Relaxed surfaces of Sc5N4Zr (P63/mmc)

Miller indices refer to the conventional cell with roughly a = 3.2 Å, c = 30.8 Å. A slab's termination, or an adsorbate's site, needn't be the most stable one. Unless it was free, the lattice is the bulk crystal's, which may come from another functional.

A (0001) slab (8 N, 10 Sc and 2 Zr atoms), relaxed in r2SCAN+rVV10 with the first 13 atoms held:
20
Lattice="3.1769 0 0 -1.5885 2.7513 0 0 0 43.8611" pbc="T T F"
Sc 0 0 12.608
N 1.588 0.917 13.917
Sc 0 1.834 15.156
N 0 0 16.544
Sc 1.588 0.917 17.717
Zr 0 1.834 20.526
Sc 1.588 0.917 23.335
N 0 0 24.508
Sc 0 1.834 25.896
N 1.588 0.917 27.135
Sc 0 0 28.443
N 0 1.834 29.752
Sc 1.588 0.917 30.991
Sc 0 1.834 7.515
N 0 0 8.665
Sc 1.588 0.917 10.069
N 0 1.834 11.307
N 0 0 32.367
Sc 0 1.834 33.551
Zr 1.588 0.917 36.354

A (10-18) slab (40 N, 50 Sc and 10 Zr atoms), relaxed in r2SCAN+rVV10:
100
Lattice="3.1769 0 0 0 38.5676 0 0 0 25.7373" pbc="T T F"
Sc 1.588 16.646 7.577
Sc 1.588 6.843 7.789
N 0 11.793 7.758
Zr 1.588 19.792 7.802
Sc 0 35.301 8.301
Sc 0 9.966 8.37
Sc 0 23.036 8.381
N 1.588 24.431 8.383
N 1.588 27.598 8.424
N 1.588 30.751 8.424
Sc 0 32.223 8.438
N 1.588 33.919 8.381
N 1.588 14.915 8.481
Sc 0 26.092 8.455
Sc 0 29.156 8.469
N 1.588 5.028 8.591
Sc 1.588 12.594 8.667
N 0 7.615 8.926
Sc 1.588 3.105 9.23
Zr 1.588 38.172 9.303
Sc 0 15.091 9.746
N 1.588 10.32 9.772
Zr 0 18.413 9.876
Sc 0 5.573 9.988
N 0 22.818 10.542
Sc 1.588 8.264 10.591
N 0 13.138 10.616
Sc 1.588 21.31 10.569
Sc 1.588 24.462 10.638
N 0 26.01 10.609
N 0 29.172 10.637
N 0 32.339 10.615
Sc 1.588 33.859 10.584
N 0 3.467 10.66
Sc 1.588 27.6 10.667
Sc 1.588 30.716 10.656
Sc 0 10.929 11.223
Zr 0 36.646 11.334
N 1.588 6.166 11.418
Sc 0 1.466 11.483
Sc 1.588 13.487 11.933
N 0 8.84 12.028
Sc 1.588 4.074 12.242
Zr 1.588 16.935 12.182
N 1.588 11.517 12.778
N 1.588 21.228 12.815
Sc 0 22.855 12.838
N 1.588 24.414 12.845
Sc 0 32.285 12.843
Sc 0 6.723 12.869
Sc 0 19.728 12.894
Sc 0 26.006 12.869
N 1.588 27.598 12.893
Sc 0 29.158 12.899
N 1.588 30.785 12.922
N 1.588 1.929 12.959
Sc 1.588 9.371 13.495
Zr 1.588 35.078 13.556
N 0 4.605 13.709
Sc 1.588 38.526 13.805
N 1.588 7.279 14.32
Sc 0 11.979 14.254
Zr 0 15.367 14.403
Sc 0 2.516 14.515
N 0 0.307 15.121
Sc 1.588 5.181 15.146
N 0 9.978 15.078
N 0 19.674 15.123
Sc 1.588 21.297 15.081
N 0 22.841 15.1
Sc 1.588 24.413 15.071
N 0 26.003 15.128
Sc 1.588 27.551 15.1
Sc 1.588 18.154 15.154
N 0 29.195 15.195
Sc 1.588 30.703 15.168
Sc 0 7.872 15.75
Zr 0 33.6 15.861
N 1.588 3.126 15.965
Sc 0 36.922 15.991
Zr 1.588 13.841 16.434
Sc 1.588 10.34 16.507
N 0 5.83 16.812
Sc 1.588 0.851 17.07
N 1.588 8.417 17.146
Sc 0 19.79 17.299
N 1.588 21.262 17.313
Sc 0 22.857 17.268
N 1.588 24.415 17.313
Sc 0 25.92 17.282
N 1.588 37.098 17.256
Sc 0 3.479 17.367
Sc 0 16.711 17.436
N 1.588 18.094 17.357
N 1.588 27.582 17.354
Sc 0 28.977 17.357
Sc 1.588 6.603 17.948
Zr 1.588 32.221 17.935
N 0 1.652 17.979
Sc 1.588 35.366 18.16

A (21-30) slab (80 N, 100 Sc and 20 Zr atoms), relaxed in r2SCAN+rVV10 with the first 94 atoms held:
200
Lattice="8.4053 0 0 0 31.6703 0 0 0 27.8253" pbc="T T F"
Sc 6.604 2.548 11.66
Zr 6.604 7.918 11.66
Sc 6.604 13.287 11.66
N 6.604 17.144 11.66
Sc 6.604 20.943 11.66
Sc 6.604 26.562 11.66
N 6.604 30.362 11.66
N 0 1.309 12.006
Sc 0 5.108 12.006
Sc 0 10.727 12.006
N 0 14.527 12.006
Sc 0 18.383 12.006
Zr 0 23.753 12.006
Sc 0 29.123 12.006
Sc 1.801 0 12.353
N 1.801 3.935 12.353
N 1.801 11.9 12.353
Sc 1.801 15.835 12.353
N 1.801 19.771 12.353
N 1.801 27.735 12.353
Sc 3.602 2.548 12.699
Zr 3.602 7.918 12.699
Sc 3.602 13.287 12.699
N 3.602 17.144 12.699
Sc 3.602 20.943 12.699
Sc 3.602 26.562 12.699
N 3.602 30.362 12.699
N 5.403 1.309 13.046
Sc 5.403 5.108 13.046
Sc 5.403 10.727 13.046
N 5.403 14.527 13.046
Sc 5.403 18.383 13.046
Zr 5.403 23.753 13.046
Sc 5.403 29.123 13.046
Sc 7.205 0 13.393
N 7.205 3.935 13.393
N 7.205 11.9 13.393
Sc 7.205 15.835 13.393
N 7.205 19.771 13.393
N 7.205 27.735 13.393
Sc 0.6 2.548 13.739
Zr 0.6 7.918 13.739
Sc 0.6 13.287 13.739
N 0.6 17.144 13.739
Sc 0.6 20.943 13.739
Sc 0.6 26.562 13.739
N 0.6 30.362 13.739
N 2.402 1.309 14.086
Sc 2.402 5.108 14.086
Sc 2.402 10.727 14.086
N 2.402 14.527 14.086
Sc 2.402 18.383 14.086
Zr 2.402 23.753 14.086
Sc 2.402 29.123 14.086
Sc 4.203 0 14.433
N 4.203 3.935 14.433
N 4.203 11.9 14.433
Sc 4.203 15.835 14.433
N 4.203 19.771 14.433
N 4.203 27.735 14.433
Sc 6.004 2.548 14.779
Zr 6.004 7.918 14.779
Sc 6.004 13.287 14.779
N 6.004 17.144 14.779
Sc 6.004 20.943 14.779
Sc 6.004 26.562 14.779
N 6.004 30.362 14.779
N 7.805 1.309 15.126
Sc 7.805 5.108 15.126
Sc 7.805 10.727 15.126
N 7.805 14.527 15.126
Sc 7.805 18.383 15.126
Zr 7.805 23.753 15.126
Sc 7.805 29.123 15.126
Sc 1.201 0 15.472
N 1.201 3.935 15.472
N 1.201 11.9 15.472
Sc 1.201 15.835 15.472
N 1.201 19.771 15.472
N 1.201 27.735 15.472
Sc 3.002 2.548 15.819
Zr 3.002 7.918 15.819
Sc 3.002 13.287 15.819
N 3.002 17.144 15.819
Sc 3.002 20.943 15.819
Sc 3.002 26.562 15.819
N 3.002 30.362 15.819
N 4.803 1.309 16.166
Sc 4.803 5.108 16.166
Sc 4.803 10.727 16.166
N 4.803 14.527 16.166
Sc 4.803 18.383 16.166
Zr 4.803 23.753 16.166
Sc 4.803 29.123 16.166
Zr 1.74 7.918 7.777
Sc 3.819 5.03 7.891
Sc 3.819 10.806 7.891
N 5.427 3.842 8.33
N 5.427 11.993 8.33
Sc 7.201 2.456 8.653
Sc 7.201 13.38 8.653
Zr 7.367 7.918 8.759
N 0.545 1.209 9.003
Sc 0.829 5.21 8.958
Sc 0.829 10.625 8.958
N 0.545 14.626 9.003
N 2.565 4.034 9.238
N 2.565 11.801 9.238
Sc 2.312 15.957 9.362
Sc 2.312 31.548 9.362
Sc 4.295 2.639 9.653
Zr 4.149 7.918 9.696
Sc 4.295 13.196 9.653
N 4.141 17.242 9.708
N 4.141 30.263 9.708
N 6.074 1.364 9.948
Sc 6.099 5.089 9.863
Sc 6.099 10.746 9.863
N 6.074 14.471 9.948
N 7.891 3.905 10.128
N 7.891 11.93 10.128
Sc 5.878 18.491 10.082
Sc 5.878 29.014 10.082
Sc 7.863 0.069 10.366
Sc 7.863 15.767 10.366
N 7.711 19.782 10.414
N 7.711 27.723 10.414
Sc 1.259 2.561 10.505
Sc 1.259 13.274 10.505
Sc 0.981 20.904 10.627
Sc 0.981 26.601 10.627
Zr 1.186 7.918 10.672
N 1.241 17.076 10.673
N 1.241 30.429 10.673
N 3.024 1.277 10.847
N 3.024 14.559 10.847
Sc 3.059 5.152 10.998
Sc 3.059 10.683 10.998
Sc 3.028 18.352 11.045
Sc 3.028 29.154 11.045
Sc 4.82 15.846 11.217
Zr 3 23.753 11.235
Sc 4.82 31.659 11.217
N 4.843 3.906 11.308
N 4.843 11.93 11.308
N 4.825 19.699 11.39
N 4.825 27.807 11.39
N 6.582 3.863 16.435
N 6.582 11.972 16.435
N 6.564 19.741 16.517
N 6.564 27.765 16.517
Sc 6.588 0.011 16.608
Zr 0.002 7.918 16.59
Sc 6.588 15.824 16.608
Sc 8.379 2.517 16.78
Sc 8.379 13.318 16.78
Sc 8.348 20.987 16.827
Sc 8.348 26.519 16.827
N 8.384 17.112 16.978
N 8.384 30.394 16.978
N 1.761 1.241 17.152
Sc 2.021 5.069 17.198
Sc 2.021 10.766 17.198
N 1.761 14.594 17.152
Zr 1.816 23.753 17.153
Sc 1.742 18.396 17.32
Sc 1.742 29.11 17.32
N 3.697 3.947 17.412
N 3.697 11.888 17.412
Sc 3.545 15.904 17.46
Sc 3.545 31.602 17.46
Sc 5.529 2.656 17.743
Sc 5.529 13.179 17.743
N 3.516 19.741 17.698
N 3.516 27.765 17.698
N 5.333 17.199 17.877
N 5.333 30.306 17.877
Sc 5.308 20.924 17.962
Sc 5.308 26.581 17.962
N 7.266 1.407 18.117
N 7.266 14.428 18.117
Zr 7.258 23.753 18.129
Sc 7.112 18.474 18.173
Sc 7.112 29.032 18.173
Sc 0.689 0.122 18.463
Sc 0.689 15.713 18.463
N 0.437 19.87 18.587
N 0.437 27.636 18.587
N 2.457 17.044 18.823
N 2.457 30.461 18.823
Sc 2.172 21.045 18.867
Sc 2.172 26.46 18.867
Zr 4.041 23.753 19.066
Sc 4.206 18.291 19.172
Sc 4.206 29.215 19.172
N 5.981 19.677 19.496
N 5.981 27.828 19.496
Sc 7.588 20.865 19.934
Sc 7.588 26.641 19.934
Zr 1.262 23.753 20.049
